Relaxed structures: Fm-3m NaCl(100) on Pbam Ca2SnO4(010)

6 cells of NaCl(100) on 5 of Ca2SnO4(010), with [001] along [100]; the film is strained by +3.5% and −1.9% in the plane and +0.0% along its normal. The learned potential PET-MAD placed the film on the substrate, for up to three pairs of terminations. DFT then relaxed up to 6 Å on each side of the interface, with the rest of the substrate held and the rest of the film rigid, and the same atoms of each slab alone.

The interface (40 Ca, 42 Cl, 42 Na, 80 O and 20 Sn atoms), relaxed in r2SCAN+rVV10:
224
Lattice="0 5.7479 0 -16.3396 0 0 0 0 50.4" pbc="T T F"
O -14.708 3.879 6.666
O -11.44 3.879 6.666
O -8.172 3.879 6.666
O -4.905 3.879 6.666
O -1.637 3.879 6.666
Ca -13.074 5.237 6.903
Ca -9.806 5.237 6.903
Ca -6.538 5.237 6.903
Ca -3.27 5.237 6.903
Ca -0.002 5.237 6.903
O -13.072 1.515 7.971
O -9.804 1.515 7.971
O -6.536 1.515 7.971
O -3.268 1.515 7.971
O 0 1.515 7.971
Sn -14.706 2.851 8.402
Sn -11.438 2.851 8.402
Sn -8.17 2.851 8.402
Sn -4.902 2.851 8.402
Sn -1.634 2.851 8.402
O -13.072 4.139 8.982
O -9.804 4.139 8.982
O -6.537 4.139 8.982
O -3.268 4.139 8.982
O -0.001 4.139 8.982
Ca -13.071 0.41 10.223
Ca -9.803 0.41 10.223
Ca -6.535 0.41 10.223
Ca -3.267 0.41 10.223
Ca 0.001 0.41 10.223
O -14.706 2.075 10.284
O -11.438 2.075 10.284
O -8.17 2.075 10.284
O -4.902 2.075 10.284
O -1.634 2.075 10.284
O -14.707 4.96 11.4
O -11.439 4.96 11.4
O -8.171 4.96 11.4
O -4.903 4.96 11.4
O -1.635 4.96 11.4
Ca -13.072 3.277 11.497
Ca -9.804 3.277 11.497
Ca -6.536 3.277 11.497
Ca -3.268 3.277 11.497
Ca 0 3.277 11.497
O -13.072 1.305 12.78
O -9.804 1.305 12.78
O -6.536 1.305 12.78
O -3.268 1.305 12.78
O 0 1.305 12.78
Sn -14.706 0 13.255
Sn -11.438 0 13.255
Sn -8.17 0 13.255
Sn -4.902 0 13.255
Sn -1.634 0 13.255
O -13.072 4.443 13.731
O -9.804 4.443 13.731
O -6.536 4.443 13.731
O -3.268 4.443 13.731
O 0 4.443 13.731
Ca -13.072 2.471 15.014
Ca -9.804 2.471 15.014
Ca -6.536 2.471 15.014
Ca -3.268 2.471 15.014
Ca 0 2.471 15.014
O -14.706 0.786 15.126
O -11.438 0.786 15.126
O -8.17 0.786 15.126
O -4.902 0.786 15.126
O -1.634 0.786 15.126
O -14.706 3.66 16.225
O -11.438 3.66 16.225
O -8.17 3.66 16.225
O -4.902 3.66 16.225
O -1.634 3.66 16.225
Ca -13.072 5.345 16.337
Ca -9.804 5.345 16.337
Ca -6.536 5.345 16.337
Ca -3.268 5.345 16.337
Ca 0 5.345 16.337
O -13.072 1.569 17.62
O -9.804 1.569 17.62
O -6.536 1.569 17.62
O -3.268 1.569 17.62
O 0 1.569 17.62
Sn -14.706 2.874 18.096
Sn -11.438 2.874 18.096
Sn -8.17 2.874 18.096
Sn -4.902 2.874 18.096
Sn -1.634 2.874 18.096
O -13.072 4.179 18.571
O -9.804 4.179 18.571
O -6.536 4.179 18.571
O -3.268 4.179 18.571
O 0 4.179 18.571
Ca -13.052 0.405 19.862
Ca -9.812 0.395 19.882
Ca -6.529 0.396 19.881
Ca -3.288 0.406 19.861
Ca -0.001 0.443 19.857
O -14.692 2.1 19.954
O -11.439 2.091 19.957
O -8.17 2.074 19.957
O -4.9 2.091 19.957
O -1.649 2.1 19.954
O -8.171 4.932 21.042
O -14.671 4.99 21.042
O -1.671 4.991 21.046
Ca -0.001 3.346 21.059
O -11.458 4.944 21.129
O -4.881 4.947 21.127
Ca -13.072 3.281 21.165
Ca -9.814 3.26 21.155
Ca -6.526 3.262 21.152
Ca -3.269 3.283 21.164
O -0.002 1.347 22.292
O -9.812 1.248 22.422
O -13.027 1.299 22.439
O -6.529 1.25 22.42
O -3.312 1.303 22.441
Sn -14.717 0.062 22.894
Sn -1.623 0.065 22.898
Sn -8.171 5.675 22.916
Sn -11.427 5.722 23.018
Sn -4.915 5.727 23.015
O -0.001 4.484 23.245
O -9.805 4.34 23.361
O -6.533 4.342 23.357
O -13.136 4.461 23.518
O -3.209 4.468 23.524
Ca 0.001 2.543 24.357
O -14.761 1.039 24.645
Ca -13.042 2.419 24.615
Ca -9.755 2.369 24.561
Ca -6.589 2.372 24.555
Ca -3.299 2.425 24.615
O -8.168 0.79 24.688
O -1.581 1.045 24.652
O -11.429 0.973 24.797
O -4.912 0.976 24.797
Na -13.637 5.285 25.985
Na -2.78 5.304 25.954
Na -8.19 5.143 26.537
Cl -11.086 4.037 26.579
Cl -5.303 4.045 26.587
Cl -0.033 4.147 26.668
Na -0.039 1.162 27.125
Cl -8.192 2.216 27.111
Na -11.083 1.152 27.162
Na -5.306 1.155 27.163
Cl -2.727 1.845 27.315
Cl -13.669 1.851 27.309
Na -0.031 4.334 29.749
Cl -8.2 4.65 29.665
Cl -10.893 1.519 29.822
Cl -5.506 1.519 29.823
Cl -0.029 1.495 29.839
Na -10.957 4.348 29.782
Na -5.441 4.348 29.781
Cl -13.641 4.514 29.844
Na -13.656 1.618 29.937
Na -2.743 1.616 29.941
Na -8.199 1.744 29.855
Cl -2.758 4.512 29.85
Cl -13.646 1.589 32.612
Na -10.923 1.589 32.612
Cl -8.2 1.589 32.612
Na -5.476 1.589 32.612
Cl -2.753 1.589 32.612
Na -0.03 1.589 32.612
Na -13.646 4.463 32.612
Cl -10.923 4.463 32.612
Na -8.2 4.463 32.612
Cl -5.476 4.463 32.612
Na -2.753 4.463 32.612
Cl -0.03 4.463 32.612
Na -13.646 1.589 35.387
Cl -10.923 1.589 35.387
Na -8.2 1.589 35.387
Cl -5.476 1.589 35.387
Na -2.753 1.589 35.387
Cl -0.03 1.589 35.387
Cl -13.646 4.463 35.387
Na -10.923 4.463 35.387
Cl -8.2 4.463 35.387
Na -5.476 4.463 35.387
Cl -2.753 4.463 35.387
Na -0.03 4.463 35.387
Cl -13.646 1.589 38.162
Na -10.923 1.589 38.162
Cl -8.2 1.589 38.162
Na -5.476 1.589 38.162
Cl -2.753 1.589 38.162
Na -0.03 1.589 38.162
Na -13.646 4.463 38.162
Cl -10.923 4.463 38.162
Na -8.2 4.463 38.162
Cl -5.476 4.463 38.162
Na -2.753 4.463 38.162
Cl -0.03 4.463 38.162
Cl -10.918 1.587 40.925
Cl -5.472 1.587 40.925
Cl -0.025 1.587 40.925
Cl -13.641 4.461 40.925
Cl -8.195 4.461 40.925
Cl -2.748 4.461 40.925
Na -13.635 1.596 40.955
Na -8.188 1.596 40.955
Na -2.742 1.596 40.955
Na -10.912 4.47 40.955
Na -5.465 4.47 40.955
Na -0.018 4.47 40.955
Na -10.919 1.591 43.657
Na -5.472 1.591 43.657
Na -0.026 1.591 43.657
Na -13.642 4.465 43.657
Na -8.195 4.465 43.657
Na -2.749 4.465 43.657
Cl -13.642 1.588 43.763
Cl -8.196 1.588 43.763
Cl -2.749 1.588 43.763
Cl -10.919 4.462 43.763
Cl -5.472 4.462 43.763
Cl -0.026 4.462 43.763

The strained slab of Fm-3m NaCl(100) alone (42 Cl and 42 Na atoms), relaxed in r2SCAN+rVV10:
84
Lattice="0 5.7479 0 -16.3396 0 0 0 0 30.24" pbc="T T F"
Cl -13.648 1.604 6.746
Cl -2.755 1.604 6.746
Cl -10.923 4.478 6.746
Cl -5.478 4.479 6.748
Cl -0.033 4.478 6.748
Cl -8.197 1.602 6.76
Na -10.922 1.602 6.854
Na -5.474 1.608 6.854
Na -0.033 1.606 6.854
Na -13.649 4.475 6.85
Na -8.201 4.479 6.858
Na -2.756 4.48 6.855
Na -13.649 1.604 9.544
Na -8.206 1.603 9.542
Na -2.757 1.603 9.546
Na -10.924 4.477 9.548
Na -5.48 4.48 9.545
Na -0.032 4.48 9.545
Cl -10.929 1.603 9.582
Cl -5.479 1.605 9.583
Cl -0.033 1.6 9.581
Cl -13.649 4.474 9.58
Cl -8.206 4.477 9.584
Cl -2.757 4.478 9.581
Cl -13.652 1.603 12.344
Na -10.928 1.603 12.344
Cl -8.205 1.603 12.344
Na -5.482 1.603 12.344
Cl -2.758 1.603 12.344
Na -0.035 1.603 12.344
Na -13.652 4.478 12.344
Cl -10.928 4.478 12.344
Na -8.205 4.478 12.344
Cl -5.482 4.478 12.344
Na -2.758 4.478 12.344
Cl -0.035 4.478 12.344
Na -13.652 1.603 15.118
Cl -10.928 1.603 15.118
Na -8.205 1.603 15.118
Cl -5.482 1.603 15.118
Na -2.758 1.603 15.118
Cl -0.035 1.603 15.118
Cl -13.652 4.478 15.118
Na -10.928 4.478 15.118
Cl -8.205 4.478 15.118
Na -5.482 4.478 15.118
Cl -2.758 4.478 15.118
Na -0.035 4.478 15.118
Cl -13.652 1.603 17.893
Na -10.928 1.603 17.893
Cl -8.205 1.603 17.893
Na -5.482 1.603 17.893
Cl -2.758 1.603 17.893
Na -0.035 1.603 17.893
Na -13.652 4.478 17.893
Cl -10.928 4.478 17.893
Na -8.205 4.478 17.893
Cl -5.482 4.478 17.893
Na -2.758 4.478 17.893
Cl -0.035 4.478 17.893
Na -13.64 1.611 20.686
Cl -10.923 1.602 20.656
Na -8.194 1.611 20.686
Cl -5.477 1.602 20.656
Na -2.747 1.611 20.686
Cl -0.03 1.602 20.656
Cl -13.647 4.476 20.656
Na -10.917 4.485 20.686
Cl -8.2 4.476 20.656
Na -5.47 4.485 20.686
Cl -2.754 4.476 20.656
Na -0.024 4.485 20.686
Na -10.924 1.606 23.388
Na -5.478 1.606 23.388
Na -0.031 1.606 23.388
Na -13.647 4.48 23.388
Na -8.201 4.48 23.388
Na -2.754 4.48 23.388
Cl -13.648 1.603 23.494
Cl -8.201 1.603 23.494
Cl -2.754 1.603 23.494
Cl -10.924 4.477 23.494
Cl -5.478 4.477 23.494
Cl -0.031 4.477 23.494

The interface (40 Ca, 42 Cl, 42 Na, 80 O and 20 Sn atoms), relaxed in r2SCAN+rVV10:
224
Lattice="0 5.7479 0 -16.3396 0 0 0 0 50.4" pbc="T T F"
O -13.072 1.084 6.667
O -9.804 1.084 6.667
O -6.536 1.084 6.667
O -3.268 1.084 6.667
O 0 1.084 6.667
Sn -14.707 5.712 7.279
Sn -11.439 5.712 7.279
Sn -8.171 5.712 7.279
Sn -4.903 5.712 7.279
Sn -1.635 5.712 7.279
O -13.072 4.421 7.646
O -9.804 4.421 7.646
O -6.536 4.421 7.646
O -3.268 4.421 7.646
O 0 4.421 7.646
Ca -13.072 2.467 8.849
Ca -9.804 2.467 8.849
Ca -6.536 2.467 8.849
Ca -3.268 2.467 8.849
Ca 0 2.467 8.849
O -14.707 0.795 9.104
O -11.439 0.795 9.104
O -8.171 0.795 9.104
O -4.904 0.795 9.104
O -1.635 0.795 9.104
O -14.708 3.655 10.115
O -11.44 3.655 10.115
O -8.172 3.655 10.115
O -4.904 3.655 10.115
O -1.636 3.655 10.115
Ca -13.073 5.342 10.301
Ca -9.805 5.342 10.301
Ca -6.537 5.342 10.301
Ca -3.269 5.342 10.301
Ca -0.001 5.342 10.301
O -13.072 1.569 11.547
O -9.804 1.569 11.547
O -6.536 1.569 11.547
O -3.268 1.569 11.547
O 0 1.569 11.547
Sn -14.706 2.874 11.989
Sn -11.438 2.874 11.989
Sn -8.17 2.874 11.989
Sn -4.902 2.874 11.989
Sn -1.634 2.874 11.989
O -13.072 4.179 12.464
O -9.804 4.179 12.464
O -6.536 4.179 12.464
O -3.268 4.179 12.464
O 0 4.179 12.464
Ca -13.072 0.403 13.748
Ca -9.804 0.403 13.748
Ca -6.536 0.403 13.748
Ca -3.268 0.403 13.748
Ca 0 0.403 13.748
O -14.706 2.088 13.859
O -11.438 2.088 13.859
O -8.17 2.088 13.859
O -4.902 2.088 13.859
O -1.634 2.088 13.859
O -14.706 4.962 14.959
O -11.438 4.962 14.959
O -8.17 4.962 14.959
O -4.902 4.962 14.959
O -1.634 4.962 14.959
Ca -13.072 3.277 15.07
Ca -9.804 3.277 15.07
Ca -6.536 3.277 15.07
Ca -3.268 3.277 15.07
Ca 0 3.277 15.07
O -13.072 1.305 16.354
O -9.804 1.305 16.354
O -6.536 1.305 16.354
O -3.268 1.305 16.354
O 0 1.305 16.354
Sn -14.706 0 16.829
Sn -11.438 0 16.829
Sn -8.17 0 16.829
Sn -4.902 0 16.829
Sn -1.634 0 16.829
O -13.072 4.443 17.304
O -9.804 4.443 17.304
O -6.536 4.443 17.304
O -3.268 4.443 17.304
O 0 4.443 17.304
Ca -13.072 2.471 18.588
Ca -9.804 2.471 18.588
Ca -6.536 2.471 18.588
Ca -3.268 2.471 18.588
Ca 0 2.471 18.588
O -14.706 0.786 18.7
O -11.438 0.786 18.7
O -8.17 0.786 18.7
O -4.902 0.786 18.7
O -1.634 0.786 18.7
O -14.701 3.66 19.779
O -11.44 3.66 19.789
O -8.172 3.657 19.787
O -4.906 3.662 19.784
O -1.635 3.658 19.77
Ca -13.072 5.349 19.916
Ca -9.804 5.345 19.903
Ca -6.536 5.346 19.909
Ca -3.272 5.345 19.897
Ca 0 5.341 19.886
O -16.336 1.58 21.164
O -13.077 1.581 21.205
O -9.809 1.579 21.185
O -6.531 1.58 21.194
O -3.279 1.582 21.174
Sn -14.717 2.88 21.647
Sn -1.639 2.886 21.641
Sn -11.432 2.882 21.657
Sn -8.174 2.882 21.659
Sn -4.901 2.886 21.656
O -13.079 4.183 22.121
O -9.803 4.2 22.112
O -6.543 4.183 22.115
O -3.261 4.191 22.097
O -0.007 4.194 22.088
Ca -9.804 0.424 23.417
Ca -6.561 0.441 23.416
Ca -3.243 0.433 23.385
Ca -0.028 0.421 23.355
Ca -13.068 0.462 23.456
O -8.189 2.146 23.546
O -1.628 2.147 23.517
O -14.746 2.157 23.56
O -11.417 2.151 23.556
O -4.889 2.161 23.569
Ca -13.103 3.513 24.477
O -4.896 5.159 24.501
Ca -9.806 3.545 24.617
Ca -6.493 3.507 24.561
Ca -3.286 3.515 24.603
Ca -0.015 3.527 24.61
O -11.472 5.05 24.62
O -14.726 5.136 24.567
O -8.141 5.009 24.68
O -1.643 5.008 24.672
Na -15.345 0.717 26.517
Na -4.732 0.747 26.51
Cl -12.792 1.718 26.841
Cl -7.432 1.744 26.844
Cl -1.934 1.786 26.769
Na -10.149 1.028 27.081
Na -7.557 4.751 27.083
Na -1.833 4.753 27.093
Cl -4.714 3.84 27.171
Na -12.71 4.698 27.172
Cl -15.498 3.889 27.286
Cl -10.115 4.008 27.372
Na -1.948 1.541 29.723
Cl -15.564 1.298 29.794
Cl -10.12 1.328 29.826
Cl -4.66 1.295 29.78
Na -12.878 1.534 29.819
Na -7.349 1.54 29.78
Cl -7.39 4.381 29.834
Cl -1.951 4.373 29.818
Na -15.576 4.206 29.927
Na -4.664 4.19 29.866
Cl -12.829 4.37 29.866
Na -10.101 4.217 29.989
Na -15.561 1.412 32.623
Cl -12.838 1.412 32.623
Na -10.115 1.412 32.623
Cl -7.392 1.412 32.623
Na -4.668 1.412 32.623
Cl -1.945 1.412 32.623
Cl -15.561 4.286 32.623
Na -12.838 4.286 32.623
Cl -10.115 4.286 32.623
Na -7.392 4.286 32.623
Cl -4.668 4.286 32.623
Na -1.945 4.286 32.623
Cl -15.561 1.412 35.398
Na -12.838 1.412 35.398
Cl -10.115 1.412 35.398
Na -7.392 1.412 35.398
Cl -4.668 1.412 35.398
Na -1.945 1.412 35.398
Na -15.561 4.286 35.398
Cl -12.838 4.286 35.398
Na -10.115 4.286 35.398
Cl -7.392 4.286 35.398
Na -4.668 4.286 35.398
Cl -1.945 4.286 35.398
Na -15.561 1.412 38.172
Cl -12.838 1.412 38.172
Na -10.115 1.412 38.172
Cl -7.392 1.412 38.172
Na -4.668 1.412 38.172
Cl -1.945 1.412 38.172
Cl -15.561 4.286 38.172
Na -12.838 4.286 38.172
Cl -10.115 4.286 38.172
Na -7.392 4.286 38.172
Cl -4.668 4.286 38.172
Na -1.945 4.286 38.172
Cl -15.557 1.411 40.935
Cl -10.11 1.411 40.935
Cl -4.663 1.411 40.935
Cl -12.833 4.284 40.935
Cl -7.387 4.284 40.935
Cl -1.94 4.284 40.935
Na -12.827 1.419 40.966
Na -7.38 1.419 40.966
Na -1.934 1.419 40.966
Na -15.55 4.293 40.966
Na -10.104 4.293 40.966
Na -4.657 4.293 40.966
Na -15.557 1.414 43.668
Na -10.111 1.414 43.668
Na -4.664 1.414 43.668
Na -12.834 4.288 43.668
Na -7.387 4.288 43.668
Na -1.941 4.288 43.668
Cl -12.834 1.411 43.774
Cl -7.388 1.411 43.774
Cl -1.941 1.411 43.774
Cl -15.557 4.285 43.774
Cl -10.111 4.285 43.774
Cl -4.664 4.285 43.774

The interface (40 Ca, 42 Cl, 42 Na, 80 O and 20 Sn atoms), relaxed in r2SCAN+rVV10:
224
Lattice="0 5.7479 0 -16.3396 0 0 0 0 50.4" pbc="T T F"
O -14.706 0.706 6.588
O -11.438 0.706 6.588
O -8.17 0.706 6.588
O -4.902 0.706 6.588
O -1.634 0.706 6.588
Ca -13.071 2.175 6.591
Ca -9.803 2.175 6.591
Ca -6.535 2.175 6.591
Ca -3.267 2.175 6.591
Ca 0.001 2.175 6.591
O -14.706 3.589 7.568
O -11.438 3.589 7.568
O -8.17 3.589 7.568
O -4.902 3.589 7.568
O -1.634 3.589 7.568
Ca -13.071 5.294 7.716
Ca -9.803 5.294 7.716
Ca -6.535 5.294 7.716
Ca -3.267 5.294 7.716
Ca 0.001 5.294 7.716
O -13.072 1.556 9.037
O -9.804 1.556 9.037
O -6.537 1.556 9.037
O -3.269 1.556 9.037
O -0.001 1.556 9.037
Sn -14.706 2.86 9.473
Sn -11.438 2.86 9.473
Sn -8.17 2.86 9.473
Sn -4.902 2.86 9.473
Sn -1.634 2.86 9.473
O -13.072 4.165 9.947
O -9.804 4.165 9.947
O -6.536 4.165 9.947
O -3.268 4.165 9.947
O 0 4.165 9.947
Ca -13.072 0.403 11.229
Ca -9.804 0.403 11.229
Ca -6.536 0.403 11.229
Ca -3.268 0.403 11.229
Ca 0 0.403 11.229
O -14.706 2.088 11.341
O -11.438 2.088 11.341
O -8.17 2.088 11.341
O -4.902 2.088 11.341
O -1.634 2.088 11.341
O -14.706 4.962 12.44
O -11.438 4.962 12.44
O -8.17 4.962 12.44
O -4.902 4.962 12.44
O -1.634 4.962 12.44
Ca -13.072 3.277 12.552
Ca -9.804 3.277 12.552
Ca -6.536 3.277 12.552
Ca -3.268 3.277 12.552
Ca 0 3.277 12.552
O -13.072 1.305 13.836
O -9.804 1.305 13.836
O -6.536 1.305 13.836
O -3.268 1.305 13.836
O 0 1.305 13.836
Sn -14.706 0 14.311
Sn -11.438 0 14.311
Sn -8.17 0 14.311
Sn -4.902 0 14.311
Sn -1.634 0 14.311
O -13.072 4.443 14.786
O -9.804 4.443 14.786
O -6.536 4.443 14.786
O -3.268 4.443 14.786
O 0 4.443 14.786
Ca -13.072 2.471 16.07
Ca -9.804 2.471 16.07
Ca -6.536 2.471 16.07
Ca -3.268 2.471 16.07
Ca 0 2.471 16.07
O -14.706 0.786 16.181
O -11.438 0.786 16.181
O -8.17 0.786 16.181
O -4.902 0.786 16.181
O -1.634 0.786 16.181
O -14.706 3.66 17.281
O -11.438 3.66 17.281
O -8.17 3.66 17.281
O -4.902 3.66 17.281
O -1.634 3.66 17.281
Ca -13.072 5.345 17.392
Ca -9.804 5.345 17.392
Ca -6.536 5.345 17.392
Ca -3.268 5.345 17.392
Ca 0 5.345 17.392
O -13.072 1.569 18.676
O -9.804 1.569 18.676
O -6.536 1.569 18.676
O -3.268 1.569 18.676
O 0 1.569 18.676
Sn -14.706 2.874 19.151
Sn -11.438 2.874 19.151
Sn -8.17 2.874 19.151
Sn -4.902 2.874 19.151
Sn -1.634 2.874 19.151
O -16.334 4.177 19.599
O -13.073 4.18 19.6
O -9.804 4.176 19.598
O -6.534 4.179 19.6
O -3.273 4.177 19.598
Ca -9.805 0.401 20.841
Ca -16.333 0.4 20.854
Ca -13.076 0.408 20.858
Ca -6.532 0.407 20.855
Ca -3.275 0.4 20.85
O -14.702 2.1 21.031
O -11.44 2.093 21.026
O -8.169 2.091 21.025
O -4.906 2.099 21.031
O -1.635 2.082 21.017
O -1.636 4.916 21.999
O -11.439 4.954 22.038
O -8.17 4.95 22.031
O -14.7 4.984 22.082
O -4.907 4.986 22.077
Ca -16.332 3.266 22.271
Ca -13.075 3.295 22.292
Ca -9.805 3.265 22.267
Ca -6.533 3.293 22.288
Ca -3.277 3.268 22.271
O -13.05 1.347 23.513
O -9.802 1.279 23.468
O -6.563 1.342 23.508
O -3.224 1.283 23.468
O -0.045 1.277 23.461
Sn -1.636 5.704 23.821
Sn -11.432 0.029 23.861
Sn -8.175 0.019 23.854
Sn -14.713 0.09 23.921
Sn -4.899 0.094 23.916
O -16.33 4.564 24.406
O -9.804 4.561 24.402
O -3.286 4.571 24.408
O -13.075 4.678 24.461
O -6.529 4.668 24.451
Na -4.392 3.654 26.439
Cl -15.172 0.823 26.521
Cl -4.529 0.825 26.516
Na -15.331 3.652 26.468
Na -9.861 3.624 26.631
Cl -9.87 0.779 26.888
Na -1.695 0.749 27.249
Cl -7.146 3.485 27.249
Cl -1.689 3.572 27.181
Na -12.558 0.616 27.268
Na -7.163 0.623 27.27
Cl -12.58 3.478 27.26
Na -9.867 0.734 29.844
Na -15.296 0.728 29.942
Cl -12.607 0.683 29.938
Cl -7.122 0.685 29.935
Na -4.432 0.729 29.946
Cl -1.695 0.715 29.888
Cl -15.327 3.598 29.853
Na -12.58 3.558 29.917
Cl -9.863 3.602 29.894
Na -7.15 3.56 29.912
Cl -4.404 3.599 29.852
Na -1.695 3.592 29.894
Cl -15.312 0.712 32.682
Na -12.588 0.712 32.682
Cl -9.865 0.712 32.682
Na -7.142 0.712 32.682
Cl -4.418 0.712 32.682
Na -1.695 0.712 32.682
Na -15.312 3.586 32.682
Cl -12.588 3.586 32.682
Na -9.865 3.586 32.682
Cl -7.142 3.586 32.682
Na -4.418 3.586 32.682
Cl -1.695 3.586 32.682
Na -15.312 0.712 35.457
Cl -12.588 0.712 35.457
Na -9.865 0.712 35.457
Cl -7.142 0.712 35.457
Na -4.418 0.712 35.457
Cl -1.695 0.712 35.457
Cl -15.312 3.586 35.457
Na -12.588 3.586 35.457
Cl -9.865 3.586 35.457
Na -7.142 3.586 35.457
Cl -4.418 3.586 35.457
Na -1.695 3.586 35.457
Cl -15.312 0.712 38.232
Na -12.588 0.712 38.232
Cl -9.865 0.712 38.232
Na -7.142 0.712 38.232
Cl -4.418 0.712 38.232
Na -1.695 0.712 38.232
Na -15.312 3.586 38.232
Cl -12.588 3.586 38.232
Na -9.865 3.586 38.232
Cl -7.142 3.586 38.232
Na -4.418 3.586 38.232
Cl -1.695 3.586 38.232
Na -15.3 0.719 41.025
Cl -12.584 0.71 40.994
Na -9.854 0.719 41.025
Cl -7.137 0.71 40.994
Na -4.407 0.719 41.025
Cl -1.69 0.71 40.994
Cl -15.307 3.584 40.994
Na -12.577 3.593 41.025
Cl -9.86 3.584 40.994
Na -7.13 3.593 41.025
Cl -4.414 3.584 40.994
Na -1.684 3.593 41.025
Na -12.584 0.714 43.727
Na -7.138 0.714 43.727
Na -1.691 0.714 43.727
Na -15.307 3.588 43.727
Na -9.861 3.588 43.727
Na -4.414 3.588 43.727
Cl -15.308 0.711 43.833
Cl -9.861 0.711 43.833
Cl -4.415 0.711 43.833
Cl -12.584 3.585 43.833
Cl -7.138 3.585 43.833
Cl -1.691 3.585 43.833
